Relaxed structures: Fm-3m Au(111) on P-3m1 CaMg2Sb2(0001)

7 cells of Au(111) on 3 of CaMg2Sb2(0001), with [2-31] along [1-100]; the film is strained by +4.8% and +4.8% in the plane and −6.1% along its normal. The learned potential PET-MAD placed the film on the substrate, for up to three pairs of terminations. DFT then relaxed up to 6 Å on each side of the interface, with the rest of the substrate held and the rest of the film rigid, and the same atoms of each slab alone.

The interface (Au35Ca9Mg18Sb18), relaxed in r2SCAN+rVV10:
80
Lattice="0 8.0572 0 -6.9777 -4.0286 0 0 0 44.8" pbc="T T F"
Mg -4.655 -2.681 6.754
Mg -2.329 1.347 6.754
Mg -0.003 5.376 6.754
Sb -2.327 -1.34 7.348
Sb -4.653 2.689 7.348
Sb -0.001 2.689 7.348
Ca -6.974 -4.027 9.305
Ca -4.648 0.002 9.305
Ca -2.322 4.031 9.305
Sb -4.652 -2.686 11.132
Sb -2.326 1.343 11.132
Sb 0 5.371 11.132
Mg -2.326 -1.343 12.059
Mg -4.652 2.686 12.059
Mg 0 2.686 12.059
Mg -4.652 -2.686 14.037
Mg -2.326 1.343 14.037
Mg 0 5.371 14.037
Sb -2.326 -1.343 14.964
Sb -4.652 2.686 14.964
Sb 0 2.686 14.964
Ca -4.652 0 16.817
Ca 0 0 16.817
Ca -2.326 4.029 16.817
Sb -4.652 -2.686 18.67
Sb -2.326 1.343 18.67
Sb 0 5.371 18.67
Mg -2.326 -1.343 19.597
Mg -4.652 2.686 19.597
Mg 0 2.686 19.597
Mg -4.652 -2.686 21.575
Mg -2.326 1.343 21.575
Mg 0 5.371 21.575
Sb -6.975 -1.344 22.503
Sb -4.65 2.683 22.49
Sb -2.323 6.713 22.506
Ca -4.647 -0.005 24.337
Ca -6.965 4.027 24.333
Ca -2.345 4.032 24.331
Sb -6.968 1.368 26.079
Sb -2.35 1.358 26.085
Sb -4.648 5.33 26.162
Mg -0.014 2.709 26.965
Mg -2.32 -1.334 27.118
Mg -4.651 2.631 27.291
Au -6.395 1.147 28.783
Au -2.561 1.668 28.82
Au -4.975 4.811 28.863
Au -4.096 -0.622 29.105
Au -2.163 4.685 29.139
Au -0.69 7.639 29.137
Au -0.053 2.565 29.553
Au -4.68 2.554 30.541
Au -2.593 0.225 31.345
Au -6.48 -3.384 31.417
Au -5.594 -0.068 31.4
Au -1.988 3.058 31.414
Au -3.718 5.516 31.358
Au -0.714 5.94 31.372
Au -5.361 -2.053 33.588
Au -4.364 0.825 33.588
Au -1.374 1.4 33.588
Au -6.358 3.127 33.588
Au -3.367 3.703 33.588
Au -0.377 4.278 33.588
Au -2.37 6.58 33.588
Au -4.03 -0.902 35.815
Au -1.04 -0.326 35.815
Au -6.024 1.4 35.815
Au -3.034 1.976 35.815
Au -0.043 2.551 35.815
Au -5.027 4.278 35.815
Au -2.037 4.853 35.815
Au -6.691 -3.204 38.079
Au -5.694 -0.326 38.079
Au -2.703 0.249 38.079
Au -4.697 2.552 38.079
Au -1.707 3.127 38.079
Au -3.7 5.429 38.079
Au -0.71 6.005 38.079

The strained slab of Fm-3m Au(111) alone (Au35), relaxed in r2SCAN+rVV10:
35
Lattice="0 8.0572 0 -6.9777 -4.0286 0 0 0 22.4" pbc="T T F"
Au -6.975 -1.477 6.774
Au -3.984 -0.901 6.774
Au -0.994 -0.326 6.774
Au -5.978 1.401 6.774
Au -2.987 1.976 6.774
Au -4.981 4.278 6.774
Au -1.991 4.854 6.774
Au -6.652 -3.204 8.993
Au -5.655 -0.327 8.993
Au -2.665 0.249 8.993
Au -4.658 2.551 8.993
Au -1.668 3.126 8.993
Au -3.661 5.428 8.993
Au -0.671 6.004 8.993
Au -5.331 -2.058 11.197
Au -4.334 0.819 11.197
Au -1.344 1.395 11.197
Au -6.328 3.122 11.197
Au -3.337 3.697 11.197
Au -0.347 4.273 11.197
Au -2.341 6.575 11.197
Au -4.001 -0.907 13.425
Au -1.01 -0.332 13.425
Au -5.994 1.395 13.425
Au -3.004 1.97 13.425
Au -0.013 2.546 13.425
Au -4.997 4.272 13.425
Au -2.007 4.848 13.425
Au -6.661 -3.209 15.688
Au -5.664 -0.332 15.688
Au -2.674 0.244 15.688
Au -4.667 2.546 15.688
Au -1.677 3.122 15.688
Au -3.671 5.424 15.688
Au -0.68 5.999 15.688
